Relaxed structures from a DFT study of Cu (Fm-3m); in shear on (001) along [110]

They can include metastable forms, forms that only their symmetry keeps from distorting, and reference structures, such as a clean host or a free molecule. Many lattices were held, and may come from another functional.

The crystal (Cu), relaxed in r2SCAN with its shear strain held at 1.4% and its other strains free:
{"group": "C2/m", "cell": {"a": 4.349, "b": 2.526, "c": 2.526, "beta": 124.7}, "sites": [["Cu", "2a", 0, 0, 0]]}

The crystal (Cu), relaxed in r2SCAN with its shear strain held at 3.5% and its other strains free:
{"group": "C2/m", "cell": {"a": 4.315, "b": 2.524, "c": 2.521, "beta": 123.74}, "sites": [["Cu", "2a", 0, 0, 0]]}

The crystal (Cu), relaxed in r2SCAN with its shear strain held at 7% and its other strains free:
{"group": "C2/m", "cell": {"a": 4.271, "b": 2.519, "c": 2.509, "beta": 121.92}, "sites": [["Cu", "2a", 0, 0, 0]]}

The crystal (Cu), relaxed in r2SCAN with its shear strain held at 10.5% and its other strains free:
{"group": "C2/m", "cell": {"a": 4.242, "b": 2.512, "c": 2.492, "beta": 119.93}, "sites": [["Cu", "2a", 0, 0, 0]]}

The crystal (Cu), relaxed in r2SCAN with its shear strain held at 14% and its other strains free:
{"group": "C2/m", "cell": {"a": 4.223, "b": 2.506, "c": 2.474, "beta": 117.87}, "sites": [["Cu", "2a", 0, 0, 0]]}

The crystal (Cu), relaxed in r2SCAN with its shear strain held at 17.5% and its other strains free:
{"group": "C2/m", "cell": {"a": 4.213, "b": 2.5, "c": 2.458, "beta": 115.79}, "sites": [["Cu", "2a", 0, 0, 0]]}

The crystal (Cu), relaxed in r2SCAN with its shear strain held at 24.5% and its other strains free:
{"group": "C2/m", "cell": {"a": 4.208, "b": 2.486, "c": 2.432, "beta": 111.7}, "sites": [["Cu", "2a", 0, 0, 0]]}

The crystal (Cu), relaxed in r2SCAN with its shear strain held at 28% and its other strains free:
{"group": "C2/m", "cell": {"a": 4.211, "b": 2.48, "c": 2.421, "beta": 109.71}, "sites": [["Cu", "2a", 0, 0, 0]]}

The crystal (Cu), relaxed in r2SCAN with its shear strain held at 21% and its other strains free:
{"group": "C2/m", "cell": {"a": 4.208, "b": 2.493, "c": 2.444, "beta": 113.73}, "sites": [["Cu", "2a", 0, 0, 0]]}

The crystal (Cu), relaxed in PBEsol with its shear strain held at 1.4% and its other strains free:
{"group": "C2/m", "cell": {"a": 4.337, "b": 2.519, "c": 2.519, "beta": 124.7}, "sites": [["Cu", "2a", 0, 0, 0]]}

The crystal (Cu), relaxed in PBEsol with its shear strain held at 3.5% and its other strains free:
{"group": "C2/m", "cell": {"a": 4.302, "b": 2.517, "c": 2.514, "beta": 123.74}, "sites": [["Cu", "2a", 0, 0, 0]]}

The crystal (Cu), relaxed in PBEsol with its shear strain held at 7% and its other strains free:
{"group": "C2/m", "cell": {"a": 4.259, "b": 2.512, "c": 2.501, "beta": 121.92}, "sites": [["Cu", "2a", 0, 0, 0]]}

The crystal (Cu), relaxed in PBEsol with its shear strain held at 10.5% and its other strains free:
{"group": "C2/m", "cell": {"a": 4.229, "b": 2.506, "c": 2.485, "beta": 119.94}, "sites": [["Cu", "2a", 0, 0, 0]]}

The crystal (Cu), relaxed in PBEsol with its shear strain held at 14% and its other strains free:
{"group": "C2/m", "cell": {"a": 4.209, "b": 2.5, "c": 2.468, "beta": 117.9}, "sites": [["Cu", "2a", 0, 0, 0]]}

The crystal (Cu), relaxed in PBEsol with its shear strain held at 17.5% and its other strains free:
{"group": "C2/m", "cell": {"a": 4.198, "b": 2.493, "c": 2.452, "beta": 115.82}, "sites": [["Cu", "2a", 0, 0, 0]]}

The crystal (Cu), relaxed in PBEsol with its shear strain held at 24.5% and its other strains free:
{"group": "C2/m", "cell": {"a": 4.192, "b": 2.479, "c": 2.425, "beta": 111.73}, "sites": [["Cu", "2a", 0, 0, 0]]}

The crystal (Cu), relaxed in PBEsol with its shear strain held at 28% and its other strains free:
{"group": "C2/m", "cell": {"a": 4.196, "b": 2.472, "c": 2.415, "beta": 109.74}, "sites": [["Cu", "2a", 0, 0, 0]]}

The crystal (Cu), relaxed in PBEsol with its shear strain held at 21% and its other strains free:
{"group": "C2/m", "cell": {"a": 4.193, "b": 2.486, "c": 2.437, "beta": 113.75}, "sites": [["Cu", "2a", 0, 0, 0]]}

The crystal (Cu), relaxed in RPBE with its shear strain held at 1.4% and its other strains free:
{"group": "C2/m", "cell": {"a": 4.47, "b": 2.597, "c": 2.597, "beta": 124.72}, "sites": [["Cu", "2a", 0, 0, 0]]}

The crystal (Cu), relaxed in RPBE with its shear strain held at 3.5% and its other strains free:
{"group": "C2/m", "cell": {"a": 4.434, "b": 2.596, "c": 2.592, "beta": 123.75}, "sites": [["Cu", "2a", 0, 0, 0]]}

The crystal (Cu), relaxed in RPBE with its shear strain held at 7% and its other strains free:
{"group": "C2/m", "cell": {"a": 4.389, "b": 2.59, "c": 2.579, "beta": 121.94}, "sites": [["Cu", "2a", 0, 0, 0]]}

The crystal (Cu), relaxed in RPBE with its shear strain held at 10.5% and its other strains free:
{"group": "C2/m", "cell": {"a": 4.358, "b": 2.584, "c": 2.562, "beta": 119.96}, "sites": [["Cu", "2a", 0, 0, 0]]}

The crystal (Cu), relaxed in RPBE with its shear strain held at 14% and its other strains free:
{"group": "C2/m", "cell": {"a": 4.338, "b": 2.578, "c": 2.545, "beta": 117.92}, "sites": [["Cu", "2a", 0, 0, 0]]}

The crystal (Cu), relaxed in RPBE with its shear strain held at 17.5% and its other strains free:
{"group": "C2/m", "cell": {"a": 4.327, "b": 2.572, "c": 2.53, "beta": 115.85}, "sites": [["Cu", "2a", 0, 0, 0]]}

The crystal (Cu), relaxed in RPBE with its shear strain held at 21% and its other strains free:
{"group": "C2/m", "cell": {"a": 4.323, "b": 2.564, "c": 2.515, "beta": 113.79}, "sites": [["Cu", "2a", 0, 0, 0]]}

The crystal (Cu), relaxed in RPBE with its shear strain held at 28% and its other strains free:
{"group": "C2/m", "cell": {"a": 4.322, "b": 2.552, "c": 2.494, "beta": 109.81}, "sites": [["Cu", "2a", 0, 0, 0]]}

The crystal (Cu), relaxed in RPBE with its shear strain held at 24.5% and its other strains free:
{"group": "C2/m", "cell": {"a": 4.32, "b": 2.558, "c": 2.503, "beta": 111.79}, "sites": [["Cu", "2a", 0, 0, 0]]}

The crystal (Cu), relaxed in RPBE with its shear strain held at 22.82% and its other strains free:
{"group": "C2/m", "cell": {"a": 4.321, "b": 2.561, "c": 2.509, "beta": 112.74}, "sites": [["Cu", "2a", 0, 0, 0]]}
